Relaxed structures from a DFT study of Sb on Al's site in GaAlAs2 (P-4m2)

They can include metastable forms and reference structures, such as a clean host or a free molecule. Learned potentials proposed many of the starting structures, and made any amorphous part.

A periodic cell (Al23As48Ga24Sb, charge +1, atomic moments summing to 0.6 μB), relaxed in r2SCAN:
96
Lattice="8.0284 0 -11.3381 4.0142 12.0426 -5.6691 8.0284 4.0142 11.3381" pbc="T T T"
As 10.032 8.03 -12.764
As 10.03 12.037 -12.758
As 14.055 11.846 -12.614
Ga 12.035 8.033 -11.349
Ga 11.99 12.023 -11.289
As 7.847 2.009 -10.055
As 8.024 6.032 -9.918
As 12.046 6.029 -9.919
As 8.027 10.035 -9.919
As 12.039 10.012 -9.897
As 16.054 14.044 -9.91
Sb 10.037 2.006 -8.5
Al 10.035 6.082 -8.529
Al 10.03 10.031 -8.506
Al 14.053 10.036 -8.492
Al 14.051 14.05 -8.491
As 6.016 4.02 -7.088
As 6.019 8.028 -7.094
As 10.038 8.047 -7.079
As 14.051 8.027 -7.088
As 6.024 12.041 -7.105
As 10.054 12.039 -7.112
As 14.051 12.044 -7.087
As 10.041 4.2 -6.951
Ga 8.023 8.03 -5.679
Ga 12.051 8.031 -5.666
Ga 8.043 11.991 -5.719
Ga 12.046 12.04 -5.671
Ga 16.06 12.04 -5.672
Ga 7.975 4.027 -5.62
Ga 12.104 4.032 -5.611
As 12.042 10.038 -4.251
As 16.054 10.038 -4.252
As 12.079 14.048 -4.254
As 16.067 14.047 -4.253
As 4.015 2.004 -4.25
As 8.031 2.005 -4.238
As 4.013 6.019 -4.249
As 8.028 6.044 -4.233
As 12.056 6.044 -4.218
As 4.013 10.025 -4.25
As 8.034 10.032 -4.247
Al 6.022 9.97 -2.858
Al 6.014 2.007 -2.839
Al 6.02 6.023 -2.84
Al 10.038 6.022 -2.824
Al 14.07 6.029 -2.825
Al 10.042 10.032 -2.836
Al 14.047 10.049 -2.846
Al 18.06 10.045 -2.847
Al 18.064 14.046 -2.838
Al 10.107 14.051 -2.811
Al 14.073 14.052 -2.831
As 2.012 4.02 -1.436
As 6.046 4.019 -1.443
As 10.037 4.015 -1.418
As 14.036 4.005 -1.439
As 6.023 8.005 -1.41
As 10.036 8.031 -1.421
As 14.035 8.046 -1.435
As 10.042 12.037 -1.421
As 14.05 12.046 -1.424
Ga 4.034 4.071 -0.054
Ga 8.034 4.018 0.006
Ga 12.042 4.011 0.001
Ga 8.035 8.021 0.004
Ga 12.038 8.036 0.003
Ga 16.05 8.089 -0.049
Ga 12.051 12.042 0.003
Ga 16.052 12.052 -0.008
Ga 8.089 12.015 0.058
As 4.207 2.011 1.281
As 8.024 6.02 1.426
As 12.018 6.021 1.414
As 12.044 10.037 1.423
As 12.043 14.047 1.419
As 8.044 10.006 1.453
Al 6.022 6.027 2.836
Al 10.024 6.021 2.84
Al 14.046 10.039 2.833
Al 10.039 14.039 2.829
Al 14.049 14.042 2.825
Al 13.989 6.022 2.859
Al 10.052 10.025 2.853
As 6.029 4.02 4.25
As 10.035 4.015 4.248
As 10.038 12.041 4.247
As 10.035 8.021 4.257
Ga 12.034 15.998 5.62
Ga 8.037 4.013 5.675
Ga 12.032 4.011 5.671
Ga 8.027 8.03 5.672
Ga 12.034 8.027 5.675
Ga 12.04 12.031 5.662
As 8.033 6.022 7.089
Al 10.038 6.023 8.493

A periodic cell (Al23As48Ga24Sb), relaxed in r2SCAN:
96
Lattice="8.0284 0 -11.3381 4.0142 12.0426 -5.6691 8.0284 4.0142 11.3381" pbc="T T T"
Al 10.051 10.032 -14.168
As 10.035 8.03 -12.753
As 10.037 12.038 -12.752
As 14.021 11.789 -12.57
Ga 12.041 8.033 -11.331
Ga 11.993 12.008 -11.27
As 7.847 2.028 -10.041
As 8.032 6.039 -9.906
As 12.04 6.023 -9.918
As 8.029 10.042 -9.913
As 12.037 10.011 -9.875
As 16.048 14.053 -9.916
Sb 10.084 2.005 -8.472
Al 6.023 6.028 -8.499
Al 10.038 6.098 -8.501
Al 10.038 10.039 -8.497
Al 14.056 10.034 -8.485
As 6.018 4.023 -7.081
As 6.021 8.035 -7.088
As 14.04 8.029 -7.074
As 10.032 8.072 -7.067
As 6.023 12.041 -7.092
As 10.065 12.042 -7.121
As 14.053 12.046 -7.081
As 10.023 4.282 -6.912
Ga 4.015 4.014 -5.654
Ga 4.018 8.028 -5.665
Ga 8.027 8.035 -5.664
Ga 12.038 8.039 -5.65
Ga 8.064 12.014 -5.724
Ga 16.063 12.049 -5.666
Ga 12.044 12.06 -5.668
Ga 7.987 4.052 -5.614
Ga 12.068 4.054 -5.616
As 4.02 2.008 -4.239
As 8.03 2.016 -4.239
As 4.014 6.029 -4.239
As 8.024 6.059 -4.218
As 12.068 6.053 -4.2
As 4.024 10.037 -4.244
As 16.054 10.046 -4.247
As 8.029 10.051 -4.243
As 12.034 10.06 -4.247
As 12.098 14.062 -4.239
As 16.084 14.059 -4.244
Al 2.012 2.005 -2.838
Al 6.024 2.013 -2.832
Al 10.036 2.01 -2.823
Al 6.027 6.026 -2.832
Al 10.039 6.034 -2.817
Al 14.071 6.044 -2.804
Al 6.024 9.963 -2.827
Al 10.033 10.042 -2.83
Al 18.06 10.041 -2.838
Al 14.04 10.058 -2.847
Al 10.101 14.054 -2.837
Al 14.088 14.053 -2.83
As 2.009 4.018 -1.428
As 6.058 4.03 -1.448
As 10.043 4.022 -1.413
As 14.04 4.005 -1.438
As 6.018 7.989 -1.399
As 10.028 8.044 -1.405
As 14.037 8.068 -1.425
As 10.021 12.049 -1.414
As 14.047 12.052 -1.417
Ga 4.051 4.064 -0.067
Ga 8.037 4.022 0.009
Ga 12.05 4.023 0.008
Ga 8.024 8.031 0.019
Ga 12.038 8.041 0.01
Ga 16.044 8.08 -0.03
Ga 12.036 12.045 0.002
Ga 16.052 12.05 0
Ga 8.045 12.007 0.054
As 4.264 2.032 1.228
As 8.015 6.024 1.434
As 12.009 6.034 1.43
As 12.043 10.046 1.435
As 12.036 14.055 1.423
As 8.056 10.019 1.473
Al 6.01 6.026 2.842
Al 10.014 6.024 2.847
Al 10.025 14.037 2.829
Al 14.047 14.049 2.829
Al 13.999 6.024 2.852
Al 10.054 10.019 2.869
As 6.012 4.017 4.253
As 10.033 4.017 4.255
As 10.041 8.02 4.276
As 10.042 12.042 4.256
Ga 12.029 16.03 5.639
Ga 8.023 4.02 5.671
Ga 12.037 4.015 5.672
Ga 8.023 8.032 5.676
As 8.031 6.029 7.099

A periodic cell (Al11As24Ga12Sb), relaxed in r2SCAN:
48
Lattice="-4.0142 -8.0284 -5.6691 4.0142 -8.0284 5.6691 -8.0284 4.0142 5.6691" pbc="T T T"
Al -5.913 -6.036 -2.952
As -1.99 -12.064 -1.45
As -6.034 -8.016 -1.485
As -6.012 -4.044 -1.509
As -2.04 -8.262 -1.306
As -2.043 -3.798 -1.334
Ga -8.046 -4.083 -0.161
Ga 0.009 -15.982 0.018
Ga 0.007 -12.127 0.019
Ga -4.097 -8.043 0.008
Ga -4.09 -3.998 0.005
As -7.827 -1.995 1.103
As -4.016 -10.058 1.395
As 0.025 -10.086 1.416
As -8.027 -6.009 1.352
As -4.012 -6.019 1.387
As 0.012 -6.015 1.353
As -3.976 -1.98 1.391
As 0.031 -1.966 1.419
As 0.202 -14.057 1.484
Al -6.032 -10.035 2.781
Al -1.995 -10.035 2.798
Al -10.009 -6.088 2.778
Al -6.031 -6.02 2.777
Al -1.978 -6.001 2.77
Al -5.991 -1.987 2.778
Al -1.976 -2.006 2.807
Sb -9.066 -2.013 3.413
As -6.067 -12.048 4.168
As -6.058 -8.019 4.173
As -1.971 -8.005 4.164
As 2.034 -8 4.21
As -6.024 -4.021 4.183
As -1.997 -4.014 4.196
As -6.026 0.038 4.182
Ga -4.02 -7.95 5.509
Ga 0.019 -8.013 5.614
Ga -4.01 -4.003 5.606
Ga 0.008 -4.027 5.622
Ga -4.018 0.011 5.604
Ga -7.987 -4.088 5.692
Ga -7.995 0.077 5.674
As -3.998 -6.017 7.015
As 0.041 -6.023 7.045
As -4.019 -1.998 7.021
Al -5.989 -5.953 8.439
Al -1.986 -6.007 8.429
Al -6.018 -2.001 8.457

A periodic cell (Al11As24Ga12Sb, charge +2), relaxed in HSE06:
48
Lattice="-4.0142 -8.0284 -5.6691 4.0142 -8.0284 5.6691 -8.0284 4.0142 5.6691" pbc="T T T"
Al -6.073 -6.026 -2.794
As -2.021 -12.041 -1.422
As -6.034 -8.037 -1.427
As -6.022 -4.005 -1.433
As -2.009 -8.126 -1.334
As -2.01 -3.918 -1.337
Ga -4.088 -8.017 0.046
Ga -8.046 -4.078 -0.042
Ga -4.083 -4.028 0.051
As -0.109 -14.05 1.323
As -7.918 -2.005 1.333
As -4.012 -10.039 1.42
As -0.011 -10.034 1.427
As -8.023 -6.027 1.418
As -4.016 -6.023 1.443
As 0.005 -6.02 1.45
As -4.011 -1.999 1.416
As -0.015 -2.013 1.423
Al -6.022 -10.032 2.821
Al -2.019 -10.021 2.836
Al -10.035 -6.066 2.792
Al -6.028 -6.013 2.838
Sb -10.038 -2.008 2.827
Al -2.016 -2.02 2.844
Al -2.007 -6.014 2.851
Al -5.971 -2.007 2.887
As -6.023 -12.042 4.22
As -6.022 -8.027 4.226
As -2.001 -8.027 4.243
As 1.994 -8.028 4.246
As -2.006 -4.014 4.248
As -6.009 0.011 4.244
As -6.012 -4.02 4.252
Ga -8.021 -7.959 5.618
Ga -4.023 -7.957 5.625
Ga -8.02 3.945 5.617
Ga -0.006 -8.022 5.673
Ga -7.959 -3.993 5.716
Ga -4.001 -4.001 5.673
Ga -0.01 -4.009 5.671
Ga -7.957 -0.022 5.711
Ga -4.014 -0.012 5.68
As -4.005 -6.01 7.086
As 0 -6.019 7.079
As -4.013 -2.009 7.094
Al -6.014 -5.976 8.46
Al -2 -6.025 8.493
Al -6.003 -2.006 8.512

A periodic cell (Al11As24Ga12Sb, charge +1, net moment 1 μB), relaxed in HSE06:
48
Lattice="-4.0142 -8.0284 -5.6691 4.0142 -8.0284 5.6691 -8.0284 4.0142 5.6691" pbc="T T T"
Al -6.046 -6.033 -2.831
As -5.997 -4.02 -1.456
As -2.009 -12.054 -1.437
As -6.019 -8.032 -1.429
As -2.012 -8.22 -1.285
As -2.006 -3.82 -1.29
Ga -8.015 -4.074 -0.064
Ga -4.01 -12.038 -0.009
Ga -4.063 -4.001 0.045
Ga -4.07 -8.043 0.052
As -7.836 -2.005 1.249
As -0.122 -14.058 1.288
As -4.016 -10.056 1.439
As 0.005 -10.053 1.431
As -8.012 -6.027 1.411
As -3.998 -6.018 1.427
As 0.025 -6.016 1.423
As -3.995 -1.989 1.434
As 0.014 -1.986 1.438
Al -6.026 -10.04 2.826
Al -2.005 -10.027 2.832
Al -10.017 -6.065 2.809
Al -6.011 -6.014 2.824
Al -1.98 -6.003 2.823
Sb -9.991 -2.009 2.849
Al -1.99 -2.011 2.843
Al -5.975 -1.996 2.862
As -6.016 -12.053 4.215
As -6.017 -8.026 4.215
As -1.976 -8.011 4.213
As 2.004 -8.021 4.227
As -6.013 -4.017 4.236
As -1.997 -4.012 4.24
As -6.018 0.019 4.238
Ga -8.02 -7.983 5.617
Ga -3.995 -7.967 5.594
Ga 0.01 -8.029 5.662
Ga -7.971 -4.019 5.709
Ga -4.002 -4.01 5.658
Ga -7.969 0.014 5.714
Ga -4.011 -0.003 5.659
As -4.007 -6.018 7.072
As 0.002 -6.021 7.069
As -4.003 -2.006 7.073
Al -6.011 -5.977 8.471
Al -2.001 -6.024 8.476
Al -5.991 -2.006 8.501
Ga -4.005 -4.068 11.278

A periodic cell (Al11As24Ga12Sb), relaxed in HSE06:
48
Lattice="-4.0142 -8.0284 -5.6691 4.0142 -8.0284 5.6691 -8.0284 4.0142 5.6691" pbc="T T T"
Al -5.963 -6.051 -2.845
As -5.984 -4.044 -1.47
As -1.982 -12.098 -1.403
As -6.034 -8.031 -1.411
As -2.07 -3.732 -1.29
As -2.103 -8.336 -1.248
Ga -8.012 -4.069 -0.107
Ga -4 -12.04 0.006
Ga -0.024 -8.065 0.014
Ga -0.008 -3.958 0.013
Ga -4.1 -8.078 0.095
Ga -4.073 -3.969 0.058
As -7.786 -1.984 1.112
As 0.046 -14.066 1.389
As 0.013 -10.049 1.448
As -8.048 -6.017 1.395
As -4.006 -6.011 1.423
As 0.026 -6.005 1.361
As -4.038 -10.076 1.492
As -3.996 -1.977 1.469
As 0.02 -1.995 1.466
Al -6.061 -10.057 2.845
Al -10.025 -6.114 2.847
Al -6.036 -6.006 2.799
Al -1.958 -5.975 2.784
Al -6.022 -1.987 2.812
Al -1.998 -10.027 2.853
Al -1.984 -2.005 2.862
Sb -9.802 -2.023 2.952
As -6.038 -12.081 4.208
As -6.03 -8.016 4.196
As -1.939 -7.969 4.178
As -6.067 -4.005 4.214
As -1.996 -4.012 4.246
As -6.069 0.021 4.217
As 2.039 -7.994 4.252
Ga -3.973 -7.948 5.527
Ga -4.036 -4.002 5.63
Ga -4.053 0.006 5.639
Ga -7.988 -8.015 5.671
Ga 0.028 -8.032 5.664
Ga -7.993 3.978 5.664
As -4.021 -6.016 7.043
As 0.04 -6.028 7.083
As -4.023 -2.003 7.056
Al -2.003 -6.031 8.447
Al -6.005 -5.94 8.486
Al -6.011 -2.01 8.491

A periodic cell (Al11As24Ga12Sb, charge -1, net moment 1 μB), relaxed in HSE06:
48
Lattice="-4.0142 -8.0284 -5.6691 4.0142 -8.0284 5.6691 -8.0284 4.0142 5.6691" pbc="T T T"
Al -5.909 -6.053 -2.968
Al -2.022 -10.09 -2.848
As -6.045 -8.005 -1.463
As -6.011 -4.082 -1.515
As -2.004 -12.075 -1.446
As -2.069 -8.3 -1.264
As -2.059 -3.749 -1.281
Ga -8.051 -4.077 -0.166
Ga -0.039 -15.972 0.036
Ga -0.031 -12.152 0.046
Ga -4.1 -8.058 0.035
Ga -0.01 -8.104 0.026
Ga -4.102 -3.962 0.03
Ga -0.005 -3.926 0.021
As -7.764 -1.987 1.024
As 0.006 -6.011 1.334
As -4.05 -10.065 1.444
As -0.008 -10.105 1.428
As -8.059 -6 1.378
As -4.025 -6.008 1.399
As 0.004 -1.942 1.443
As 0.212 -14.071 1.508
As -4.043 -1.977 1.472
Al -6.064 -10.054 2.827
Al -2.015 -10.046 2.829
Al -6.05 -6.013 2.789
Al -1.972 -5.983 2.764
Al 1.979 -6.024 2.808
Al -6.116 -1.982 2.834
Al -2.004 -1.997 2.829
Sb -9.227 -2.004 3.28
As -6.107 -12.075 4.198
As -6.102 -8.016 4.187
As -1.972 -7.98 4.154
As 2.001 -8.008 4.217
As -6.062 -4.022 4.212
As -2.014 -4.01 4.223
As -6.065 0.046 4.217
Ga -4.03 -7.949 5.487
Ga -4.041 -4.012 5.627
Ga 0.002 -4.025 5.647
Ga -4.043 0.016 5.624
Ga -0.003 -8.037 5.651
As -4.044 -6.034 7.034
As -4.041 -1.999 7.049
As 0.014 -6.03 7.069
Al -2.024 -6.019 8.436
Al -6.042 -5.969 8.472

A periodic cell (Al11As24Ga12Sb, charge -2), relaxed in HSE06:
48
Lattice="-4.0142 -8.0284 -5.6691 4.0142 -8.0284 5.6691 -8.0284 4.0142 5.6691" pbc="T T T"
Al -5.965 -6.089 -2.969
Al -2.018 -10.009 -2.786
As -6.012 -4.143 -1.505
As -2.036 -12.038 -1.43
As -6.019 -8.011 -1.415
As -1.99 -8.107 -1.295
As -2.012 -3.92 -1.275
Ga -8.076 -4.083 -0.136
Ga -0.09 -15.984 0.033
Ga -8.012 -7.996 0.037
Ga -4.033 -8.014 0.041
Ga 0.023 -3.912 0.05
Ga -0.091 -12.157 0.08
Ga 0.011 -8.116 0.081
Ga -4.09 -3.946 0.054
As -7.213 -2.011 0.702
As -8.049 -5.979 1.448
As -4.015 -5.989 1.439
As 0.037 -5.999 1.36
As 0.097 -14.098 1.487
As -0.037 -10.122 1.486
As -4.031 -10.04 1.461
As 0.014 -1.928 1.483
As -4.082 -1.994 1.579
Al -6.031 -6.017 2.846
Al -1.947 -5.961 2.782
Al -2.037 -10.054 2.918
Al 1.958 -10.067 2.878
Al -6.046 -10.044 2.862
Al 1.98 -6.029 2.854
Al -2.004 -1.99 2.858
Sb -9.088 -1.985 2.955
Al -6.277 -1.987 2.992
As -6.126 -12.076 4.218
As -6.134 -8.022 4.24
As 1.943 -8.048 4.239
As -1.994 -7.94 4.175
As -6.026 -4.057 4.3
As -2.013 -4 4.26
As -6.001 0.075 4.305
Ga -4.071 -7.977 5.55
Ga -0.053 -8.08 5.71
Ga -4.02 -4.042 5.701
Ga -0.01 -4.025 5.692
As -4.071 -6.063 7.109
As -0.039 -6.043 7.092
As -4.029 -2.01 7.1
Al -2.044 -6.031 8.485

A periodic cell (Al11As24Ga12Sb, charge -4), relaxed in HSE06:
48
Lattice="-4.0142 -8.0284 -5.6691 4.0142 -8.0284 5.6691 -8.0284 4.0142 5.6691" pbc="T T T"
Al -5.931 -5.959 -2.957
Al -1.998 -9.825 -2.816
As -1.995 -12.034 -1.575
As -1.991 -4.082 -1.561
As -6.102 -7.971 -1.514
As -6.001 -3.964 -1.515
As -2.317 -9.062 -0.49
Ga -3.955 -12.013 -0.056
Ga -3.94 -3.945 -0.133
Ga -0.097 -3.906 -0.058
Ga -0.068 -12.034 0.011
Ga -7.975 -3.953 -0.019
Ga -0.062 -15.93 0.122
Ga -4.315 -8.065 0.154
As 0.008 -5.949 1.323
As -8.009 -1.922 1.32
As 0.113 -9.952 1.361
As -8.037 -6.009 1.384
As -4.05 -5.944 1.373
As -3.999 -1.985 1.38
As 0.011 -1.951 1.437
As 0.172 -13.943 1.494
As -4.199 -10.154 1.592
Al -1.972 -9.993 2.678
Al -1.985 -5.988 2.718
Al -6.043 -1.992 2.747
Al -6.032 -5.972 2.808
Al -1.99 -1.981 2.807
Al 2.034 -10.069 2.871
Al -6.158 -10.096 2.972
Sb -9.589 -3.158 3.317
As -1.969 -7.979 4.119
As -6.057 -7.98 4.217
As 2.049 -8.014 4.2
As -5.94 -3.977 4.216
As -1.961 -4.012 4.191
As -6.069 0.005 4.21
As -6.089 -12.098 4.34
Ga -8.1 -3.853 5.448
Ga -3.963 -8.003 5.561
Ga 0.025 -8.012 5.604
Ga -3.951 -4.028 5.622
Ga -4.044 0.023 5.628
As 0.016 -6.005 7.046
As -4.021 -2.018 7.042
As -3.989 -6.019 7.052
Al -6.041 -2.029 8.449
Al -1.996 -6.005 8.483

A periodic cell (Al11As24Ga12Sb, charge -3, net moment 1 μB), relaxed in HSE06:
48
Lattice="-4.0142 -8.0284 -5.6691 4.0142 -8.0284 5.6691 -8.0284 4.0142 5.6691" pbc="T T T"
Ga -4.056 -8.004 -5.635
Al -5.915 -6.158 -2.949
Al -2.008 -9.96 -2.695
As -5.964 -4.198 -1.531
As -2.037 -12.038 -1.388
As -6.004 -8.037 -1.361
As -2.031 -7.896 -1.446
As -2.072 -3.885 -1.237
Ga -8.039 -4.228 -0.133
Ga -3.949 -8.072 0.038
Ga -0.091 -8.088 0.013
Ga -8.049 -8.021 0.024
Ga -0.012 -3.928 0.045
Ga -4.027 -12.057 0.066
Ga -0.068 -12.132 0.108
Ga -4.104 -3.976 0.124
As -7.015 -2.196 0.522
As 0.019 -6.003 1.379
As 0.152 -14.126 1.48
As -4.021 -10.057 1.514
As -0.046 -10.071 1.49
As -8.054 -6.063 1.488
As -4.018 -6.042 1.478
As 0.05 -1.96 1.499
As -4.028 -1.972 1.578
Sb -9.029 -1.45 2.513
Al -1.951 -5.976 2.821
Al -6.041 -10.061 2.886
Al 1.977 -10.038 2.898
Al -6.022 -6.041 2.879
Al 1.972 -6.003 2.861
Al -6.252 -2.01 2.85
Al -1.966 -1.982 2.873
Al -2.028 -10.048 2.983
As -6.088 -12.118 4.222
As -2.061 -7.931 4.241
As -6.109 -8.052 4.286
As 1.963 -8.008 4.263
As -6.08 -4.023 4.271
As -2.004 -3.992 4.27
As -6.042 0.014 4.269
Ga -0.063 -8.067 5.686
Ga -4.039 -3.99 5.676
Ga -4.189 -8.108 5.816
As -0.006 -6.066 7.113
As -4.065 -5.994 7.089
As -4.032 -2 7.116
Al -2.046 -6.059 8.474

A periodic cell (Al11As24Ga12Sb, charge +2), relaxed in DD-RSH-CAM:
48
Lattice="-4.0142 -8.0284 -5.6691 4.0142 -8.0284 5.6691 -8.0284 4.0142 5.6691" pbc="T T T"
Al -6.075 -6.025 -2.793
As -2.019 -12.041 -1.426
As -6.032 -8.038 -1.433
As -6.023 -4.003 -1.44
As -2.012 -8.129 -1.338
As -2.008 -3.916 -1.339
Ga -4.089 -8.018 0.048
Ga -8.045 -4.08 -0.041
Ga -4.084 -4.027 0.049
As -0.112 -14.052 1.329
As -7.914 -2.002 1.332
As -4.011 -10.041 1.428
As -0.012 -10.032 1.431
As -8.023 -6.028 1.427
As -4.015 -6.021 1.446
As -4.011 -2.001 1.423
As -0.016 -2.01 1.426
As 0.004 -6.022 1.459
Al -6.023 -10.032 2.82
Al -2.018 -10.02 2.836
Al -10.037 -6.066 2.792
Al -6.025 -6.014 2.839
Sb -10.034 -2.007 2.826
Al -2.015 -2.02 2.844
Al -2.009 -6.015 2.852
Al -5.973 -2.008 2.887
As -6.021 -12.041 4.215
As -6.023 -8.029 4.219
As -1.999 -8.028 4.239
As 1.992 -8.029 4.24
As -6.01 -4.021 4.247
As -2.009 -4.014 4.242
As -6.011 0.011 4.238
Ga -8.02 -7.961 5.619
Ga -4.024 -7.954 5.622
Ga -8.02 3.946 5.614
Ga -0.006 -8.024 5.675
Ga -7.959 -3.991 5.715
Ga -4.002 -4.004 5.675
Ga -0.011 -4.007 5.668
Ga -7.956 -0.024 5.714
Ga -4.014 -0.01 5.678
As -4.005 -6.013 7.096
As 0.001 -6.016 7.081
As -4.014 -2.007 7.096
Al -6.016 -5.976 8.46
Al -1.997 -6.023 8.493
Al -6.001 -2.005 8.512

A periodic cell (Al11As24Ga12Sb, charge +1, net moment 1 μB), relaxed in DD-RSH-CAM:
48
Lattice="-4.0142 -8.0284 -5.6691 4.0142 -8.0284 5.6691 -8.0284 4.0142 5.6691" pbc="T T T"
Al -6.044 -6.033 -2.831
As -5.995 -4.02 -1.463
As -2.012 -12.054 -1.445
As -6.022 -8.033 -1.437
As -2.01 -8.221 -1.292
As -2.009 -3.821 -1.298
Ga -8.016 -4.071 -0.066
Ga -4.009 -12.04 -0.005
Ga -4.071 -8.04 0.05
Ga -4.062 -4.003 0.049
As -0.122 -14.055 1.292
As -7.836 -2.007 1.259
As -4.016 -10.053 1.443
As 0.005 -10.055 1.441
As -8.012 -6.024 1.415
As -3.998 -6.02 1.437
As 0.025 -6.013 1.427
As -3.995 -1.986 1.438
As 0.014 -1.988 1.448
Al -6.024 -10.04 2.826
Al -2.007 -10.027 2.832
Al -10.015 -6.065 2.809
Al -6.013 -6.015 2.823
Al -1.978 -6.003 2.823
Sb -9.993 -2.01 2.849
Al -1.992 -2.012 2.843
Al -5.973 -1.996 2.862
As -6.018 -12.054 4.206
As -6.014 -8.026 4.208
As -1.978 -8.011 4.205
As 2.007 -8.021 4.221
As -6.015 -4.018 4.228
As -1.995 -4.013 4.233
As -6.016 0.019 4.231
Ga -8.021 -7.98 5.614
Ga -3.995 -7.969 5.598
Ga 0.009 -8.026 5.659
Ga -7.971 -4.021 5.712
Ga -4.003 -4.006 5.655
Ga -7.969 0.017 5.712
Ga -4.011 -0.005 5.663
As -4.007 -6.015 7.076
As 0.002 -6.023 7.079
As -4.003 -2.009 7.083
Al -6.009 -5.977 8.47
Al -2.002 -6.025 8.476
Al -5.992 -2.007 8.5
Ga -4.005 -4.071 11.282

A periodic cell (Al11As24Ga12Sb), relaxed in DD-RSH-CAM:
48
Lattice="-4.0142 -8.0284 -5.6691 4.0142 -8.0284 5.6691 -8.0284 4.0142 5.6691" pbc="T T T"
Al -2 -10.136 -2.824
Al -5.964 -6.05 -2.84
As -5.984 -4.043 -1.476
As -1.981 -12.104 -1.41
As -6.036 -8.031 -1.416
As -2.107 -8.35 -1.256
As -2.076 -3.719 -1.3
Ga -8.01 -4.072 -0.108
Ga -4 -12.04 0.006
Ga -0.026 -8.065 0.01
Ga -12.005 -4.049 0.001
Ga -0.013 -3.963 0.005
Ga -4.1 -8.08 0.091
Ga -4.075 -3.968 0.057
As -7.794 -1.983 1.111
As 0.061 -14.064 1.41
As 0.015 -10.045 1.448
As -8.044 -6.016 1.405
As -4.008 -6.012 1.423
As 0.017 -6.007 1.367
As -4.039 -10.075 1.494
As -3.994 -1.975 1.469
As 0.018 -2.001 1.464
Al -6.057 -10.056 2.844
Al -1.998 -10.029 2.846
Al -6.032 -6.006 2.803
Al -1.964 -5.979 2.786
Al -6.021 -1.988 2.803
Al -1.983 -2.005 2.861
Sb -9.802 -2.021 2.98
As -6.036 -12.077 4.205
As -6.027 -8.016 4.194
As -1.936 -7.975 4.17
As 2.041 -7.985 4.249
As -6.067 -4.002 4.207
As -1.999 -4.013 4.241
As -6.068 0.014 4.209
Ga -3.969 -7.947 5.527
Ga -4.037 -4.003 5.633
Ga -4.054 0.007 5.643
Ga -7.987 -8.015 5.673
Ga 0.027 -8.028 5.664
As -4.015 -6.017 7.052
As 0.04 -6.026 7.089
As -4.021 -2.003 7.062
Al -1.999 -6.031 8.453
Al -6.006 -5.928 8.486
Al -6.013 -2.011 8.485

A periodic cell (Al11As24Ga12Sb, charge -1, net moment 1 μB), relaxed in DD-RSH-CAM:
48
Lattice="-4.0142 -8.0284 -5.6691 4.0142 -8.0284 5.6691 -8.0284 4.0142 5.6691" pbc="T T T"
Al -5.905 -6.053 -2.971
Al -2.025 -10.095 -2.851
As -6.044 -8.003 -1.469
As -6.015 -4.084 -1.522
As -1.999 -12.075 -1.448
As -2.072 -8.305 -1.271
As -2.063 -3.745 -1.288
Ga -8.054 -4.082 -0.166
Ga -0.038 -15.966 0.039
Ga -4.103 -8.057 0.036
Ga -0.01 -8.102 0.022
Ga -4.107 -3.961 0.028
Ga -0.007 -3.929 0.018
Ga -0.029 -12.157 0.053
As -7.759 -1.986 1.025
As 0.007 -6.013 1.34
As -0.011 -10.103 1.429
As -8.06 -6.003 1.386
As -4.024 -6.006 1.402
As 0.001 -1.941 1.444
As 0.227 -14.072 1.528
As -4.049 -10.064 1.452
As -4.042 -1.981 1.481
Al -6.066 -10.054 2.827
Al -2.014 -10.045 2.831
Al 1.983 -9.979 2.801
Al -6.048 -6.013 2.789
Al -1.972 -5.984 2.765
Al 1.981 -6.024 2.809
Al -6.115 -1.983 2.835
Al -2.003 -1.997 2.83
Sb -9.228 -2.005 3.281
As -6.11 -12.076 4.193
As -6.108 -8.016 4.181
As -1.971 -7.981 4.153
As 2.002 -8.006 4.214
As -6.061 -4.022 4.205
As -2.015 -4.011 4.218
As -6.068 0.047 4.209
Ga -4.034 -7.944 5.484
Ga -4.041 -4.014 5.628
Ga 0.003 -4.021 5.646
Ga -4.044 0.018 5.621
Ga -0.001 -8.041 5.653
As -4.045 -6.036 7.043
As -4.041 -1.997 7.05
As 0.017 -6.028 7.071
Al -2.021 -6.018 8.434

A periodic cell (Al11As24Ga12Sb, charge -2), relaxed in DD-RSH-CAM:
48
Lattice="-4.0142 -8.0284 -5.6691 4.0142 -8.0284 5.6691 -8.0284 4.0142 5.6691" pbc="T T T"
Al -5.967 -6.089 -2.972
Al -2.018 -10.019 -2.785
As -6.015 -4.143 -1.511
As -2.035 -12.049 -1.43
As -6.025 -8.008 -1.418
As -1.99 -8.114 -1.301
As -2.025 -3.912 -1.278
Ga -8.075 -4.085 -0.135
Ga -0.086 -15.994 0.036
Ga -8.017 -7.996 0.037
Ga -4.037 -8.012 0.038
Ga 0.023 -3.915 0.039
Ga -0.087 -12.145 0.081
Ga 0.014 -8.112 0.077
Ga -4.102 -3.95 0.062
As -7.198 -2.011 0.704
As 0.036 -5.997 1.36
As 0.1 -14.096 1.486
As -0.039 -10.111 1.498
As -4.031 -10.036 1.464
As -8.049 -5.979 1.456
As -4.019 -5.995 1.45
As 0.01 -1.942 1.493
As -4.075 -1.993 1.584
Al -6.033 -6.016 2.849
Al -1.947 -5.959 2.779
Al 1.979 -6.032 2.848
Al -2.041 -10.053 2.92
Al 1.961 -10.057 2.88
Al -6.045 -10.043 2.857
Al -2.004 -1.992 2.867
Sb -9.085 -1.982 2.959
Al -6.267 -1.991 2.989
As -6.124 -12.072 4.211
As -6.132 -8.024 4.233
As 1.94 -8.04 4.244
As -1.998 -7.938 4.166
As -6.022 -4.057 4.295
As -2.01 -4.005 4.257
As -6 0.072 4.291
Ga -4.07 -7.975 5.55
Ga -0.062 -8.079 5.712
Ga -4.017 -4.044 5.7
Ga -0.011 -4.023 5.693
As -4.069 -6.065 7.115
As -0.039 -6.041 7.096
As -4.028 -2.011 7.101
Al -2.042 -6.029 8.485
